Relaxed crystal structures

Sc2HfO5 (Pnma), relaxed in HSE06:
{"group": "Pnma", "cell": {"a": 7.416, "b": 3.485, "c": 15.002}, "sites": [["Sc", "4c", 0.0871, 0.25, 0.0893], ["Sc", "4c", 0.1121, 0.25, 0.7425], ["Hf", "4c", 0.1424, 0.25, 0.4299], ["O", "4c", 0.34, 0.25, 0.3366], ["O", "4c", 0.3775, 0.25, 0.512], ["O", "4c", 0.3688, 0.25, 0.6878], ["O", "4c", 0.3823, 0.25, 0.9875], ["O", "4c", 0.4519, 0.25, 0.1671]]}

La2TiO5 (Cmcm), relaxed in HSE06:
{"group": "Cmcm", "cell": {"a": 3.89, "b": 16.373, "c": 7.946}, "sites": [["La", "4a", 0, 0, 0], ["La", "4c", 0, 0.3376, 0.25], ["Ti", "4c", 0, 0.6326, 0.25], ["O", "4c", 0, 0.1023, 0.25], ["O", "4c", 0, 0.7404, 0.25], ["O", "4c", 0, 0.9178, 0.25], ["O", "8f", 0, 0.4062, 0.5235]]}

La2HfO5 (Pnma), relaxed in HSE06:
{"group": "Pnma", "cell": {"a": 7.74, "b": 3.89, "c": 16.451}, "sites": [["La", "4c", 0.1142, 0.25, 0.0834], ["La", "4c", 0.1353, 0.25, 0.7434], ["Hf", "4c", 0.1209, 0.25, 0.4292], ["O", "4c", 0.2836, 0.25, 0.3323], ["O", "4c", 0.3488, 0.25, 0.4982], ["O", "4c", 0.3952, 0.25, 0.6737], ["O", "4c", 0.4101, 0.25, 0.9658], ["O", "4c", 0.4109, 0.25, 0.1513]]}

Sc2ZrO5 (Pnma), relaxed in HSE06:
{"group": "Pnma", "cell": {"a": 7.449, "b": 3.478, "c": 15.031}, "sites": [["Sc", "4c", 0.0876, 0.25, 0.0891], ["Sc", "4c", 0.1096, 0.25, 0.7429], ["Zr", "4c", 0.1437, 0.25, 0.43], ["O", "4c", 0.3426, 0.25, 0.3369], ["O", "4c", 0.3788, 0.25, 0.5121], ["O", "4c", 0.3658, 0.25, 0.6878], ["O", "4c", 0.3805, 0.25, 0.9893], ["O", "4c", 0.456, 0.25, 0.168]]}

Y2HfO5 (Pnma), relaxed in HSE06:
{"group": "Pnma", "cell": {"a": 7.483, "b": 3.727, "c": 15.675}, "sites": [["Y", "4c", 0.0949, 0.25, 0.089], ["Y", "4c", 0.1376, 0.25, 0.7405], ["Hf", "4c", 0.1264, 0.25, 0.4286], ["O", "4c", 0.304, 0.25, 0.3312], ["O", "4c", 0.3593, 0.25, 0.5043], ["O", "4c", 0.3987, 0.25, 0.6799], ["O", "4c", 0.4063, 0.25, 0.9685], ["O", "4c", 0.4083, 0.25, 0.155]]}
